Relaxed structures: Fm-3m NaI(110) on Imma Zn2SnO4(100) [spinel (110)]

2 cells of NaI(110) on 1 of Zn2SnO4(100), with [001] along [010]; the film is strained by −2.3% and −4.0% in the plane and +2.8% along its normal. The learned potential PET-MAD placed the film on the substrate, for up to three pairs of terminations. DFT then relaxed up to 6 Å on each side of the interface, with the rest of the substrate held and the rest of the film rigid, and the same atoms of each slab alone.

The interface (16 I, 16 Na, 64 O, 16 Sn and 32 Zn atoms), relaxed in r2SCAN+rVV10:
144
Lattice="6.236 0 0 0 8.6596 0 0 0 56" pbc="T T F"
O 4.678 8.449 6.83
O 1.559 8.485 6.873
Zn 4.679 6.546 7.034
Sn 0.044 0.073 8.108
Sn 3.076 0.074 8.106
O 0.079 2.069 8.34
O 3.04 2.07 8.339
O 3.232 6.504 8.252
O 6.124 6.5 8.253
Zn 1.561 5.753 8.621
Zn 4.679 2.835 8.699
O 1.56 8.603 9.627
O 4.678 8.624 9.584
Zn 1.561 2.143 9.694
O 1.56 4.321 9.911
O 4.676 4.372 9.911
Zn 4.676 6.604 9.856
Zn 4.676 1.171 11.223
O 0.1 2.283 11.285
O 3.015 2.283 11.286
Sn 3.12 4.318 11.304
Sn 6.234 4.318 11.303
O 3.209 6.367 11.287
O 6.143 6.367 11.287
Zn 1.559 7.493 11.258
O 1.559 4.324 12.686
O 4.677 4.335 12.686
Zn 1.559 2.165 12.783
Zn 4.677 6.495 12.783
O 1.559 0.006 12.88
O 4.677 8.654 12.88
Sn 0 0 14.279
Sn 3.118 0 14.279
O 0.106 2.038 14.279
O 3.013 2.038 14.279
Zn 4.677 3.108 14.279
Zn 1.559 5.552 14.279
O 3.224 6.622 14.279
O 6.13 6.622 14.279
O 1.559 0.006 15.678
O 4.677 8.654 15.678
Zn 1.559 2.165 15.775
Zn 4.677 6.495 15.775
O 1.559 4.324 15.872
O 4.677 4.335 15.872
Zn 4.677 1.222 17.271
O 0.106 2.292 17.271
O 3.013 2.292 17.271
Sn 0 4.33 17.271
Sn 3.118 4.33 17.271
O 3.224 6.368 17.271
O 6.13 6.368 17.271
Zn 1.559 7.438 17.271
O 1.559 4.324 18.67
O 4.677 4.335 18.67
Zn 1.559 2.165 18.767
Zn 4.677 6.495 18.767
O 1.559 0.006 18.864
O 4.677 8.654 18.864
Sn 0 0 20.263
Sn 3.118 0 20.263
O 0.106 2.038 20.263
O 3.013 2.038 20.263
Zn 4.677 3.108 20.263
Zn 1.559 5.552 20.263
O 3.224 6.622 20.263
O 6.13 6.622 20.263
O 1.559 0.006 21.662
O 4.677 8.654 21.662
Zn 1.559 2.165 21.759
Zn 4.677 6.495 21.759
O 1.559 4.324 21.856
O 4.677 4.335 21.856
Zn 4.677 1.222 23.256
O 0.106 2.292 23.256
O 3.013 2.292 23.256
Sn 0 4.33 23.256
Sn 3.118 4.33 23.256
O 3.224 6.368 23.256
O 6.13 6.368 23.256
Zn 1.559 7.438 23.256
O 1.559 4.324 24.655
O 4.677 4.335 24.655
O 1.559 0.006 24.849
Zn 1.559 2.165 24.752
Zn 4.677 6.495 24.752
O 4.677 8.654 24.849
Zn 4.677 3.127 26.232
O 3.223 6.618 26.237
O 6.13 6.618 26.238
Sn 0.004 8.647 26.236
Sn 3.114 8.647 26.236
O 0.097 2.026 26.26
O 3.021 2.026 26.26
Zn 1.559 5.516 26.289
O 1.559 0.026 27.631
O 4.677 0.007 27.633
Zn 1.559 2.216 27.744
O 1.558 4.283 27.845
Zn 4.677 6.457 27.768
O 4.677 4.237 27.877
Zn 4.676 1.506 28.857
Zn 1.558 7.29 29.045
O 3.223 6.375 29.168
O 6.13 6.375 29.168
O 0.117 2.248 29.319
O 2.999 2.248 29.32
Sn 3.131 4.363 29.319
Sn 6.222 4.363 29.32
O 1.559 4.226 30.574
O 4.676 4.341 30.659
Zn 1.557 2.159 30.753
Na 4.676 6.705 30.979
I 1.558 8.282 31.604
Na 4.668 3.375 32.74
I 1.549 3.052 33.371
I 4.668 0.927 35.11
I 4.667 5.442 35.078
Na 1.55 0.876 35.409
Na 1.549 5.303 35.4
Na 4.668 3.128 37.407
Na 4.668 7.495 37.512
I 1.55 3.121 37.617
I 1.55 7.434 37.599
Na 1.55 0.958 39.886
I 4.668 0.958 39.886
Na 1.55 5.288 39.886
I 4.668 5.288 39.886
I 1.55 3.123 42.204
Na 4.668 3.123 42.204
I 1.55 7.452 42.204
Na 4.668 7.452 42.204
Na 1.55 0.958 44.522
I 4.668 0.958 44.522
Na 1.55 5.288 44.522
I 4.668 5.288 44.522
I 1.55 3.125 46.787
I 1.55 7.455 46.787
Na 4.669 3.122 46.93
Na 4.669 7.452 46.93
Na 1.547 0.962 48.938
Na 1.547 5.291 48.938
I 4.667 0.953 49.218
I 4.667 5.283 49.218

The strained slab of Fm-3m NaI(110) alone (16 I and 16 Na atoms), relaxed in r2SCAN+rVV10:
32
Lattice="6.236 0 0 0 8.6596 0 0 0 30.24" pbc="T T F"
I 1.558 3.113 6.956
I 1.537 7.444 6.95
Na 4.675 3.12 7.259
Na 4.647 7.45 7.258
Na 1.548 0.949 9.217
Na 1.55 5.281 9.227
I 4.666 0.952 9.411
I 4.666 5.283 9.411
I 1.548 3.113 11.633
I 1.55 7.442 11.63
Na 4.665 3.116 11.702
Na 4.669 7.444 11.703
Na 1.551 0.948 13.958
I 4.669 0.948 13.958
Na 1.551 5.278 13.958
I 4.669 5.278 13.958
I 1.551 3.113 16.276
Na 4.669 3.113 16.276
I 1.551 7.443 16.276
Na 4.669 7.443 16.276
Na 1.551 0.948 18.594
I 4.669 0.948 18.594
Na 1.551 5.278 18.594
I 4.669 5.278 18.594
I 1.551 3.115 20.859
I 1.551 7.445 20.859
Na 4.67 3.113 21.002
Na 4.67 7.442 21.002
Na 1.548 0.952 23.01
Na 1.548 5.282 23.01
I 4.668 0.944 23.29
I 4.668 5.274 23.29

The interface (16 I, 16 Na, 64 O, 16 Sn and 32 Zn atoms), relaxed in r2SCAN+rVV10:
144
Lattice="6.236 0 0 0 8.6596 0 0 0 56" pbc="T T F"
O 6.038 6.796 6.775
O 0.669 1.798 6.968
Sn 0.138 8.655 7.408
Zn 0.736 5.498 7.564
O 4.754 8.602 8.567
Zn 1.648 1.905 8.65
O 1.516 4.312 8.692
O 1.656 8.512 8.67
O 4.718 4.628 8.759
Zn 4.628 6.718 8.859
O 3.034 2.311 10.002
Zn 4.685 1.179 10.069
O 0.119 2.265 10.122
Sn 3.134 4.346 10.055
Sn 6.201 4.283 10.173
O 6.176 6.345 10.205
O 3.19 6.373 10.205
Zn 1.556 7.447 10.232
O 1.583 4.298 11.504
O 4.642 4.304 11.547
Zn 1.571 2.182 11.636
Zn 4.68 6.451 11.683
O 4.673 8.648 11.739
O 1.563 0.047 11.769
Sn 0 0 13.137
Sn 3.118 0 13.137
O 0.106 2.038 13.137
O 3.013 2.038 13.137
Zn 4.677 3.108 13.137
Zn 1.559 5.552 13.137
O 3.224 6.622 13.137
O 6.13 6.622 13.137
O 1.559 0.006 14.536
O 4.677 8.654 14.536
Zn 1.559 2.165 14.633
Zn 4.677 6.495 14.633
O 1.559 4.324 14.73
O 4.677 4.335 14.73
Zn 4.677 1.222 16.129
O 0.106 2.292 16.129
O 3.013 2.292 16.129
Sn 0 4.33 16.129
Sn 3.118 4.33 16.129
O 3.224 6.368 16.129
O 6.13 6.368 16.129
Zn 1.559 7.438 16.129
O 1.559 4.324 17.528
O 4.677 4.335 17.528
Zn 1.559 2.165 17.625
Zn 4.677 6.495 17.625
O 1.559 0.006 17.722
O 4.677 8.654 17.722
Sn 0 0 19.121
Sn 3.118 0 19.121
O 0.106 2.038 19.121
O 3.013 2.038 19.121
Zn 4.677 3.108 19.121
Zn 1.559 5.552 19.121
O 3.224 6.622 19.121
O 6.13 6.622 19.121
O 1.559 0.006 20.52
O 4.677 8.654 20.52
Zn 1.559 2.165 20.617
Zn 4.677 6.495 20.617
O 1.559 4.324 20.714
O 4.677 4.335 20.714
Zn 4.677 1.222 22.113
O 0.106 2.292 22.113
O 3.013 2.292 22.113
Sn 0 4.33 22.113
Sn 3.118 4.33 22.113
O 3.224 6.368 22.113
O 6.13 6.368 22.113
Zn 1.559 7.438 22.113
O 1.559 4.324 23.512
O 4.677 4.335 23.512
Zn 1.559 2.165 23.609
Zn 4.677 6.495 23.609
O 1.559 0.006 23.706
O 4.677 8.654 23.706
Sn 0 0 25.105
Sn 3.118 0 25.105
O 0.106 2.038 25.105
O 3.013 2.038 25.105
Zn 4.677 3.108 25.105
Zn 1.559 5.552 25.105
O 3.224 6.622 25.105
O 6.13 6.622 25.105
O 1.561 0.005 26.476
O 4.68 8.598 26.478
Zn 1.567 2.252 26.565
Zn 4.668 6.422 26.581
O 1.555 4.402 26.743
O 4.685 4.358 26.752
Zn 4.666 1.258 27.899
O 3.02 2.312 28.028
Zn 1.602 7.429 28.039
O 0.097 2.266 28.053
Sn 0.003 4.315 28.188
Sn 3.109 4.374 28.207
O 3.297 6.414 28.184
O 6.152 6.377 28.218
O 1.449 0.011 29.537
Zn 1.555 2.02 29.457
O 1.548 4.111 29.499
O 4.681 4.102 29.541
Zn 4.942 7.017 29.537
O 4.607 0.441 29.693
Zn 4.547 2.377 30.41
Sn 2.939 8.54 30.784
O 2.816 1.818 31.219
O 3.908 6.906 31.157
I 6.008 2.857 32.734
I 0.883 7.191 32.887
Na 2.854 2.861 33.129
Na 4.082 6.678 33.278
Na 0.356 0.603 35.145
Na 0.36 4.934 35.24
I 3.5 0.534 35.29
I 3.449 4.796 35.496
I 0.39 2.7 37.578
I 0.32 7.054 37.593
Na 3.432 7.072 37.639
Na 3.517 2.616 37.671
Na 0.355 0.529 39.952
I 3.473 0.529 39.952
Na 0.355 4.859 39.952
I 3.473 4.859 39.952
I 0.355 2.694 42.27
Na 3.473 2.694 42.27
I 0.355 7.024 42.27
Na 3.473 7.024 42.27
Na 0.355 0.529 44.588
I 3.473 0.529 44.588
Na 0.355 4.859 44.588
I 3.473 4.859 44.588
I 0.355 2.696 46.853
I 0.355 7.026 46.853
Na 3.475 2.694 46.996
Na 3.475 7.023 46.996
Na 0.353 0.533 49.004
Na 0.353 4.862 49.004
I 3.472 0.524 49.283
I 3.472 4.854 49.283
